Relaxed crystal structures

Li3HTe (Pm-3m), relaxed in r2SCAN:
{"group": "Pm-3m", "cell": {"a": 4.196}, "sites": [["Te", "1a", 0, 0, 0], ["H", "1b", 0.5, 0.5, 0.5], ["Li", "3c", 0, 0.5, 0.5]]}

Na3HSe (Pm-3m), relaxed in r2SCAN:
{"group": "Pm-3m", "cell": {"a": 4.497}, "sites": [["Se", "1a", 0, 0, 0], ["H", "1b", 0.5, 0.5, 0.5], ["Na", "3c", 0, 0.5, 0.5]]}

K3HTe (Pm-3m), relaxed in r2SCAN:
{"group": "Pm-3m", "cell": {"a": 5.338}, "sites": [["Te", "1a", 0, 0, 0], ["H", "1b", 0.5, 0.5, 0.5], ["K", "3c", 0, 0.5, 0.5]]}

Na3HTe (Pnma), relaxed in r2SCAN:
{"group": "Pnma", "cell": {"a": 7.105, "b": 4.795, "c": 13.698}, "sites": [["Na", "4c", 0.0452, 0.25, 0.1014], ["Na", "4c", 0.1556, 0.25, 0.5456], ["Na", "4c", 0.217, 0.25, 0.7928], ["Te", "4c", 0.4972, 0.25, 0.1605], ["H", "4c", -0.0228, 0.25, 0.9198]]}

Na3OI (Pnma), relaxed in r2SCAN:
{"group": "Pnma", "cell": {"a": 8.236, "b": 3.863, "c": 14.524}, "sites": [["Na", "4c", 0.0073, 0.25, 0.0774], ["Na", "4c", 0.2051, 0.25, 0.4941], ["Na", "4c", 0.2698, 0.25, 0.8104], ["I", "4c", 0.4183, 0.25, 0.1727], ["O", "4c", 0.1588, 0.25, 0.946]]}
